Relaxed structures from a DFT study of atomic C adsorbed on Si-terminated CoSi2(111) precovered with 16.1 Si per nm²

They can include metastable forms and reference structures, such as a clean host or a free molecule. Learned potentials proposed many of the starting structures, and made any amorphous part.

A slab (CCo36Si90), relaxed in rev-vdW-DF2 with the first 54 atoms held:
127
Lattice="11.3475 0 0 -5.6737 9.8272 0 0 0 27.5" pbc="T T F"
Si 0 2.184 6
Si 3.783 2.184 6
Si 7.565 2.184 6
Si -1.891 5.46 6
Si 1.891 5.46 6
Si 5.674 5.46 6
Si -3.782 8.735 6
Si 0 8.735 6
Si 3.783 8.735 6
Co 1.891 1.092 6.772
Co 5.674 1.092 6.772
Co 9.456 1.092 6.772
Co 0 4.368 6.772
Co 3.783 4.368 6.772
Co 7.565 4.368 6.772
Co -1.891 7.643 6.772
Co 1.891 7.643 6.772
Co 5.674 7.643 6.772
Si 0 0 7.544
Si 3.783 0 7.544
Si 7.565 0 7.544
Si -1.891 3.276 7.544
Si 1.891 3.276 7.544
Si 5.674 3.276 7.544
Si -3.783 6.552 7.544
Si 0 6.552 7.544
Si 3.783 6.552 7.544
Si 1.891 1.092 9.088
Si 5.674 1.092 9.088
Si 9.456 1.092 9.088
Si 0 4.368 9.088
Si 3.783 4.368 9.088
Si 7.565 4.368 9.088
Si -1.891 7.643 9.088
Si 1.891 7.643 9.088
Si 5.674 7.643 9.088
Co 0 0 9.861
Co 3.783 0 9.861
Co 7.565 0 9.861
Co -1.891 3.276 9.861
Co 1.891 3.276 9.861
Co 5.674 3.276 9.861
Co -3.783 6.552 9.861
Co 0 6.552 9.861
Co 3.783 6.552 9.861
Si 0 2.184 10.633
Si 3.783 2.184 10.633
Si 7.565 2.184 10.633
Si -1.891 5.46 10.633
Si 1.891 5.46 10.633
Si 5.674 5.46 10.633
Si -3.782 8.735 10.633
Si 0 8.735 10.633
Si 3.783 8.735 10.633
Si 1.913 3.248 12.183
Si -1.872 3.264 12.184
Si 5.695 3.265 12.185
Si -3.763 6.538 12.185
Si 0.013 6.533 12.17
Si 3.812 6.535 12.173
Si -5.639 9.822 12.183
Si -1.883 9.822 12.184
Si 1.914 9.826 12.17
Co 1.912 5.428 12.934
Co 0.003 8.734 12.934
Co 3.82 8.733 12.934
Co 0.015 2.175 12.961
Co 3.806 2.175 12.966
Co 7.583 2.169 12.96
Co -1.87 5.452 12.96
Co 5.69 5.45 12.961
Co -3.763 8.719 12.966
Si 1.906 7.635 13.576
Si 1.907 1.083 13.725
Si 5.687 1.085 13.733
Si 9.473 1.085 13.729
Si 0.014 4.356 13.729
Si 3.801 4.357 13.731
Si 7.581 4.359 13.711
Si -1.878 7.635 13.733
Si 5.692 7.633 13.731
Si 1.903 5.409 15.214
Si -0.028 8.752 15.215
Si 3.832 8.751 15.214
Si 0.005 2.181 15.264
Si 3.801 2.181 15.266
Si 7.576 2.194 15.254
Si -1.894 5.445 15.254
Si 5.698 5.446 15.255
Si -3.771 8.721 15.266
Co 1.899 7.639 15.842
Co 1.903 1.085 16.066
Co 5.688 1.082 16.112
Co 9.464 1.081 16.106
Co 0.013 4.367 16.106
Co 3.792 4.366 16.114
Co 7.575 4.362 16.062
Co -1.876 7.636 16.112
Co 5.68 7.636 16.114
Si 0.008 6.542 16.693
Si 3.788 6.548 16.685
Si 1.904 9.826 16.693
Si -1.883 3.271 16.789
Si 1.899 3.265 16.806
Si 5.69 3.273 16.792
Si -3.772 6.539 16.792
Si -5.66 9.826 16.806
Si -1.886 9.824 16.81
Si 1.893 7.642 17.923
Si 5.648 1.043 18.443
Si 9.499 1.042 18.438
Si 1.897 1.088 18.38
Si 3.731 4.346 18.444
Si 0.064 4.354 18.438
Si 7.571 4.363 18.382
Si -1.864 7.689 18.443
Si 5.666 7.698 18.444
Si -1.889 3.273 19.42
Si 5.691 3.273 19.437
Si -3.773 6.536 19.437
Si 0.172 6.633 19.42
Si 3.627 6.64 19.386
Si 1.906 9.636 19.423
Si 0.051 0.025 19.505
Si 3.746 0.02 19.5
Si 1.895 3.218 19.505
C 1.9 7.637 19.782

A slab (CCo36Si90), relaxed in rev-vdW-DF2 with the first 54 atoms held:
127
Lattice="11.3475 0 0 -5.6737 9.8272 0 0 0 27.5" pbc="T T F"
Si 0 2.184 6
Si 3.783 2.184 6
Si 7.565 2.184 6
Si -1.891 5.46 6
Si 1.891 5.46 6
Si 5.674 5.46 6
Si -3.782 8.735 6
Si 0 8.735 6
Si 3.783 8.735 6
Co 1.891 1.092 6.772
Co 5.674 1.092 6.772
Co 9.456 1.092 6.772
Co 0 4.368 6.772
Co 3.783 4.368 6.772
Co 7.565 4.368 6.772
Co -1.891 7.643 6.772
Co 1.891 7.643 6.772
Co 5.674 7.643 6.772
Si 0 0 7.544
Si 3.783 0 7.544
Si 7.565 0 7.544
Si -1.891 3.276 7.544
Si 1.891 3.276 7.544
Si 5.674 3.276 7.544
Si -3.783 6.552 7.544
Si 0 6.552 7.544
Si 3.783 6.552 7.544
Si 1.891 1.092 9.088
Si 5.674 1.092 9.088
Si 9.456 1.092 9.088
Si 0 4.368 9.088
Si 3.783 4.368 9.088
Si 7.565 4.368 9.088
Si -1.891 7.643 9.088
Si 1.891 7.643 9.088
Si 5.674 7.643 9.088
Co 0 0 9.861
Co 3.783 0 9.861
Co 7.565 0 9.861
Co -1.891 3.276 9.861
Co 1.891 3.276 9.861
Co 5.674 3.276 9.861
Co -3.783 6.552 9.861
Co 0 6.552 9.861
Co 3.783 6.552 9.861
Si 0 2.184 10.633
Si 3.783 2.184 10.633
Si 7.565 2.184 10.633
Si -1.891 5.46 10.633
Si 1.891 5.46 10.633
Si 5.674 5.46 10.633
Si -3.782 8.735 10.633
Si 0 8.735 10.633
Si 3.783 8.735 10.633
Si -1.863 3.259 12.185
Si 1.92 3.264 12.183
Si 5.706 3.259 12.185
Si -3.752 6.532 12.185
Si 0.026 6.537 12.181
Si 3.811 6.535 12.183
Si -5.649 9.808 12.183
Si -1.861 9.81 12.183
Si 1.917 9.812 12.181
Co 0.026 2.169 12.946
Co 3.808 2.171 12.942
Co 5.7 5.444 12.946
Co 1.916 5.451 12.948
Co -3.758 8.719 12.942
Co 3.802 8.718 12.948
Co 7.59 2.174 12.957
Co -1.87 5.443 12.957
Co 0.024 8.721 12.956
Si 1.913 1.079 13.705
Si 5.694 1.081 13.711
Si 9.477 1.079 13.701
Si 0.022 4.356 13.701
Si 3.8 4.357 13.707
Si 7.581 4.358 13.73
Si -1.871 7.631 13.711
Si 1.909 7.633 13.723
Si 5.692 7.633 13.707
Si 0.028 2.168 15.246
Si 3.807 2.17 15.235
Si 5.692 5.449 15.238
Si 1.92 5.453 15.25
Si -3.758 8.721 15.235
Si 3.803 8.713 15.25
Si 7.595 2.168 15.261
Si -1.863 5.442 15.261
Si 0.025 8.721 15.262
Co 1.921 1.075 16.047
Co 9.487 1.063 16.035
Co 0.04 4.356 16.035
Co 3.804 4.359 16.049
Co 5.692 7.629 16.049
Co 5.69 1.09 16.055
Co 7.578 4.36 16.093
Co -1.881 7.63 16.055
Co 1.909 7.633 16.077
Si -1.876 3.267 16.743
Si 7.592 0.001 16.756
Si 1.924 3.254 16.767
Si 5.668 3.26 16.78
Si 0.013 6.528 16.756
Si 3.795 6.544 16.78
Si -3.771 6.564 16.78
Si -5.638 9.81 16.767
Si -1.862 9.811 16.77
Si 7.359 4.486 18.333
Si 1.997 1.031 18.369
Si 5.738 1.098 18.376
Si 9.723 1.122 18.36
Si 0.107 4.122 18.36
Si 3.792 4.355 18.36
Si -1.865 7.585 18.376
Si 1.938 7.617 18.425
Si 5.69 7.642 18.36
C -1.39 2.987 18.625
Si 7.707 0.076 19.32
Si 0.005 6.39 19.321
Si 2.012 3.187 19.446
Si 3.841 6.518 19.428
Si -5.536 9.767 19.445
Si -1.788 9.767 19.415
Si 5.639 3.27 19.459
Si -3.795 6.584 19.46
Si 8.835 3.635 19.99

A slab (CCo36Si90), relaxed in rev-vdW-DF2 with the first 54 atoms held:
127
Lattice="11.3475 0 0 -5.6737 9.8272 0 0 0 27.5" pbc="T T F"
Si 0 2.184 6
Si 3.783 2.184 6
Si 7.565 2.184 6
Si -1.891 5.46 6
Si 1.891 5.46 6
Si 5.674 5.46 6
Si -3.782 8.735 6
Si 0 8.735 6
Si 3.783 8.735 6
Co 1.891 1.092 6.772
Co 5.674 1.092 6.772
Co 9.456 1.092 6.772
Co 0 4.368 6.772
Co 3.783 4.368 6.772
Co 7.565 4.368 6.772
Co -1.891 7.643 6.772
Co 1.891 7.643 6.772
Co 5.674 7.643 6.772
Si 0 0 7.544
Si 3.783 0 7.544
Si 7.565 0 7.544
Si -1.891 3.276 7.544
Si 1.891 3.276 7.544
Si 5.674 3.276 7.544
Si -3.783 6.552 7.544
Si 0 6.552 7.544
Si 3.783 6.552 7.544
Si 1.891 1.092 9.088
Si 5.674 1.092 9.088
Si 9.456 1.092 9.088
Si 0 4.368 9.088
Si 3.783 4.368 9.088
Si 7.565 4.368 9.088
Si -1.891 7.643 9.088
Si 1.891 7.643 9.088
Si 5.674 7.643 9.088
Co 0 0 9.861
Co 3.783 0 9.861
Co 7.565 0 9.861
Co -1.891 3.276 9.861
Co 1.891 3.276 9.861
Co 5.674 3.276 9.861
Co -3.783 6.552 9.861
Co 0 6.552 9.861
Co 3.783 6.552 9.861
Si 0 2.184 10.633
Si 3.783 2.184 10.633
Si 7.565 2.184 10.633
Si -1.891 5.46 10.633
Si 1.891 5.46 10.633
Si 5.674 5.46 10.633
Si -3.782 8.735 10.633
Si 0 8.735 10.633
Si 3.783 8.735 10.633
Si -1.86 3.258 12.181
Si 1.915 3.26 12.181
Si 5.703 3.267 12.184
Si -3.761 6.53 12.184
Si 0.029 6.529 12.181
Si 3.804 6.539 12.185
Si -5.648 9.814 12.181
Si -1.865 9.812 12.183
Si 1.925 9.814 12.182
Co 3.806 2.173 12.943
Co 7.598 2.172 12.943
Co -1.865 5.437 12.943
Co -3.761 8.72 12.943
Co 0.028 8.719 12.928
Co 0.022 2.171 12.96
Co 1.911 5.44 12.957
Co 5.687 5.452 12.962
Co 3.81 8.728 12.957
Si 1.912 1.08 13.7
Si 5.698 1.081 13.686
Si 9.475 1.082 13.73
Si 0.018 4.356 13.731
Si 3.797 4.358 13.727
Si 7.578 4.36 13.707
Si -1.869 7.628 13.686
Si 1.915 7.63 13.705
Si 5.69 7.636 13.727
Si 3.815 2.179 15.23
Si 7.598 2.181 15.235
Si -1.873 5.432 15.234
Si -3.762 8.71 15.23
Si 0.034 8.715 15.211
Si 0.018 2.173 15.252
Si 1.906 5.453 15.256
Si 5.67 5.462 15.269
Si 3.796 8.726 15.256
Co 5.719 1.087 16.016
Co 7.574 4.362 16.04
Co -1.864 7.607 16.016
Co 1.943 1.062 16.053
Co 9.48 1.084 16.098
Co 3.784 4.348 16.095
Co 0.019 4.351 16.098
Co 1.909 7.633 16.057
Co 5.691 7.652 16.095
Si 0.041 -0.001 16.731
Si 1.912 3.241 16.732
Si -1.798 9.773 16.696
Si 5.688 3.268 16.762
Si 9.443 3.284 16.794
Si -3.768 6.543 16.762
Si 3.798 6.542 16.789
Si 0.019 6.555 16.778
Si 1.898 9.81 16.778
Si 2.092 0.977 18.247
Si 5.668 1.09 18.321
Si -1.893 7.649 18.321
Si 9.263 1.206 18.399
Si 3.708 4.316 18.436
Si 7.452 4.433 18.36
Si -0.194 4.478 18.399
Si 1.858 7.663 18.377
Si 5.682 7.734 18.436
Si 11.144 0.253 19.427
Si 1.57 3.325 19.429
Si 5.623 3.25 19.418
Si -3.786 6.608 19.418
Si 3.747 6.572 19.396
Si -1.799 9.773 19.403
Si 7.465 0.002 19.456
C 0.97 1.624 19.548
Si 9.283 3.376 19.452
Si -0.051 6.637 19.456
